Relaxed structures from a DFT study of the bcc Mo(110) / 6 atomic planes of rock-salt TiN(001) / bcc Mo(110) junction

They can include metastable forms and reference structures, such as a clean host or a free molecule. Learned potentials proposed many of the starting structures, and made any amorphous part.

One of the parted halves (Mo34N30Ti30), relaxed in r2SCAN with the first 14 atoms held:
94
Lattice="4.344 0 0 -2.172 10.8041 0 0 0 47" pbc="T T F"
Mo 2.172 0 6.5
Mo 0 1.543 6.5
Mo 2.172 3.087 6.5
Mo 0 4.63 6.5
Mo 2.172 6.174 6.5
Mo 0 7.717 6.5
Mo 2.172 9.261 6.5
Mo 0 0 8.774
Mo 2.172 1.543 8.774
Mo 0 3.087 8.774
Mo 2.172 4.63 8.774
Mo 0 6.174 8.774
Mo 2.172 7.717 8.774
Mo 0 9.261 8.774
Mo 0 1.543 11.002
Mo 2.172 3.103 11.006
Mo 0 10.788 11.006
Mo 0 4.638 11.065
Mo 2.172 6.183 11.084
Mo 0 7.708 11.084
Mo 2.172 9.252 11.065
Mo 2.172 1.543 13.17
Mo 0.001 0.001 13.275
Mo -0.001 3.084 13.275
Mo 2.171 4.636 13.327
Mo 0.001 9.253 13.327
Mo 0.001 6.162 13.397
Mo 2.171 7.727 13.397
Mo 2.171 0.27 15.398
Mo 2.174 2.815 15.398
Mo 0.001 4.333 15.619
Mo 2.172 9.555 15.619
Mo 2.173 6.108 15.691
Mo -0.001 7.781 15.691
N 2.172 1.541 17.357
Ti 0 1.543 17.511
N 0.001 3.789 17.698
N 2.171 10.099 17.698
Ti 2.173 3.825 17.753
N 2.172 5.904 17.798
N 0 7.985 17.797
Ti 0 10.064 17.753
Ti 0 5.909 17.853
Ti 2.172 7.979 17.853
N 0 1.543 19.663
Ti 2.172 1.542 19.687
Ti 0 3.667 19.765
N 2.172 3.688 19.791
N 0 10.201 19.791
Ti 2.172 10.222 19.764
N 0 5.86 19.872
Ti 2.172 5.853 19.865
Ti 0 8.036 19.865
N 2.172 8.028 19.872
N 2.172 1.542 21.849
Ti 0 1.543 21.868
N 0.001 3.689 21.88
Ti 2.172 3.667 21.885
Ti 0 5.848 21.931
N 2.173 5.857 21.932
N 0 8.032 21.932
Ti 2.172 8.041 21.931
Ti 0 10.222 21.884
N 2.172 10.2 21.88
N 0 1.542 23.941
Ti 2.172 1.542 24.001
Ti 0 3.69 23.996
N 2.172 3.696 23.961
N 0.001 5.859 23.989
Ti 2.172 5.857 24.015
Ti 0 8.032 24.015
N 2.172 8.03 23.988
N 0.001 10.192 23.961
Ti 2.173 10.199 23.996
Ti 0 1.543 26.036
N 2.172 1.543 26.084
N 0 3.701 26.097
Ti 2.172 3.704 26.052
Ti 0 5.866 26.061
N 2.172 5.863 26.109
N 0 8.026 26.109
Ti 2.173 8.022 26.061
Ti 0 10.185 26.052
N 2.172 10.187 26.097
Ti 2.172 1.542 28.04
Ti 0 3.7 28.05
Ti 2.172 10.188 28.049
Ti 2.172 5.858 28.06
Ti 0.001 8.031 28.06
N 0 1.543 28.193
N 2.173 3.699 28.205
N 0.001 5.86 28.213
N 2.172 8.029 28.213
N 0.001 10.189 28.205

One of the parted halves (Mo35), relaxed in r2SCAN with the first 14 atoms held:
35
Lattice="4.344 0 0 -2.172 10.8041 0 0 0 47" pbc="T T F"
Mo 0 0.304 37.117
Mo 2.172 1.847 37.117
Mo 0 3.39 37.117
Mo 2.172 4.934 37.117
Mo 0 6.477 37.117
Mo 2.172 8.021 37.117
Mo 0 9.564 37.117
Mo 2.172 0.304 39.392
Mo 0 1.847 39.392
Mo 2.172 3.39 39.392
Mo 0 4.934 39.392
Mo 2.172 6.477 39.392
Mo 0 8.021 39.392
Mo 2.172 9.564 39.392
Mo 2.173 0.307 30.386
Mo 0.001 1.85 30.387
Mo 2.174 3.394 30.386
Mo 0.002 4.937 30.386
Mo 2.173 6.481 30.386
Mo 0.002 8.025 30.386
Mo 2.173 9.568 30.387
Mo 0.001 0.305 32.575
Mo 2.173 1.849 32.575
Mo 0.001 3.392 32.575
Mo 2.173 4.936 32.575
Mo 0.001 6.479 32.575
Mo 2.173 8.022 32.575
Mo 0.001 9.566 32.575
Mo 2.173 0.305 34.848
Mo 0.001 1.848 34.848
Mo 2.173 3.392 34.848
Mo 0.001 4.935 34.848
Mo 2.173 6.479 34.848
Mo 0.001 8.022 34.848
Mo 2.173 9.565 34.848
